Relaxed structures from a DFT study of one Sr atom on free-standing monolayer 1H-WS2 with two S vacancies, one in each face and as close as they can be

They can include metastable forms and reference structures, such as a clean host or a free molecule. Learned potentials proposed many of the starting structures, and made any amorphous part.

A slab (S52SrW27), relaxed in r2SCAN+rVV10:
80
Lattice="14.2655 8.2362 0 -14.2655 8.2362 0 0 0 17" pbc="T T F"
S -1.545 2.719 6.317
S 1.541 2.717 6.318
S -0.001 5.518 6.342
S -0.001 10.972 6.343
S -1.563 13.742 6.311
S 1.562 13.741 6.31
S -4.732 2.732 6.367
S 4.729 2.731 6.368
S -6.348 5.489 6.368
S -3.173 5.48 6.36
S 3.17 5.479 6.361
S 6.346 5.489 6.369
S -11.241 8.242 6.353
S -7.982 8.242 6.368
S -4.778 8.236 6.369
S -1.597 8.24 6.357
S 1.595 8.24 6.357
S 4.775 8.235 6.369
S 7.98 8.242 6.368
S 11.238 8.243 6.352
S -6.355 10.978 6.366
S -3.171 10.984 6.354
S 3.169 10.983 6.354
S 6.352 10.978 6.366
S -4.737 13.732 6.354
S 4.735 13.731 6.353
W 0.002 14.727 7.818
W -1.325 0.949 7.869
W 1.32 0.945 7.869
W -3.144 3.643 7.919
W 3.14 3.642 7.919
W -6.329 3.655 7.928
W -0.002 3.68 7.899
W 6.326 3.655 7.929
W -7.952 6.408 7.923
W -4.759 6.401 7.927
W -1.589 6.408 7.918
W 1.586 6.408 7.918
W 4.756 6.4 7.928
W 7.95 6.408 7.923
W -9.592 9.146 7.922
W -6.374 9.148 7.929
W 6.371 9.148 7.928
W 9.588 9.147 7.921
W -3.18 9.158 7.922
W -0.001 9.151 7.916
W 3.178 9.157 7.922
W -4.752 11.901 7.919
W -1.569 11.905 7.9
W 1.567 11.905 7.9
W 4.75 11.901 7.919
W -3.105 14.634 7.889
W 3.103 14.633 7.889
S 11.294 8.244 9.45
S -1.505 13.791 9.444
S 1.505 13.79 9.445
S -4.725 2.732 9.481
S -1.511 2.688 9.479
S 1.507 2.686 9.479
S 4.721 2.732 9.481
S -6.352 5.491 9.485
S -3.164 5.477 9.483
S -0.002 5.502 9.479
S 3.161 5.476 9.483
S 6.349 5.491 9.485
S -11.298 8.242 9.45
S -7.987 8.238 9.483
S -4.773 8.238 9.484
S -1.592 8.24 9.48
S 1.589 8.24 9.48
S 4.77 8.238 9.484
S 7.984 8.238 9.482
S -6.347 10.983 9.485
S -3.159 10.998 9.476
S -0.001 10.985 9.469
S 3.157 10.998 9.476
S 6.345 10.983 9.485
S -4.713 13.741 9.467
S 4.711 13.74 9.468
Sr -0.002 16.292 10.69

A slab (S52SrW27), relaxed in r2SCAN+rVV10:
80
Lattice="14.2655 8.2362 0 -14.2655 8.2362 0 0 0 17" pbc="T T F"
S -1.585 2.746 6.309
S -4.764 2.773 6.344
S -9.488 5.499 6.342
S -11.146 8.236 6.32
S 11.123 8.272 6.312
S 1.583 13.796 6.316
S 1.516 2.641 6.352
S 4.728 2.753 6.369
S -6.333 5.521 6.358
S -3.17 5.514 6.355
S -0.006 5.497 6.353
S 3.146 5.463 6.369
S 6.33 5.504 6.368
S 9.525 5.528 6.355
S 4.744 8.24 6.37
S -7.937 8.266 6.362
S -4.747 8.278 6.37
S -1.583 8.272 6.367
S 1.58 8.254 6.37
S 7.928 8.258 6.355
S -6.34 11.011 6.37
S -3.139 11.049 6.369
S -0.001 11.031 6.368
S 3.16 11.007 6.361
S 6.338 10.993 6.358
S -1.509 13.869 6.353
W -1.506 0.905 7.818
W -0.043 3.634 7.89
W 3.124 3.617 7.923
W -6.342 3.684 7.916
W -3.172 3.666 7.901
W 6.327 3.675 7.93
W -11.082 6.417 7.899
W -7.924 6.429 7.918
W -4.747 6.434 7.923
W -1.585 6.424 7.919
W 1.573 6.406 7.924
W 4.736 6.402 7.93
W 7.931 6.43 7.92
W 11.124 6.49 7.89
W -12.795 8.932 7.871
W -9.544 9.159 7.92
W -6.346 9.179 7.929
W -3.159 9.203 7.929
W 0.001 9.188 7.929
W 3.165 9.174 7.928
W 6.342 9.163 7.923
W 9.528 9.185 7.901
W -4.741 11.941 7.925
W 4.755 11.916 7.918
W -1.55 11.989 7.922
W 1.583 11.951 7.919
W 0.16 14.87 7.867
S -1.57 2.671 9.446
S 11.194 8.298 9.444
S 1.486 2.592 9.451
S 4.725 2.747 9.482
S -4.753 2.767 9.469
S -9.503 5.508 9.479
S -6.336 5.516 9.481
S -3.164 5.495 9.477
S -0.011 5.471 9.469
S 3.141 5.46 9.484
S 6.338 5.508 9.486
S 9.545 5.545 9.468
S -11.19 8.221 9.478
S 1.579 8.25 9.486
S 4.749 8.244 9.485
S -7.945 8.259 9.484
S -4.748 8.272 9.485
S -1.582 8.263 9.486
S 7.947 8.262 9.477
S -6.336 11.013 9.486
S 0.004 11.037 9.482
S 3.161 11.017 9.484
S 6.34 10.998 9.481
S -3.139 11.055 9.484
S 1.571 13.841 9.479
S -1.478 13.917 9.451
Sr -0.157 0.108 10.691
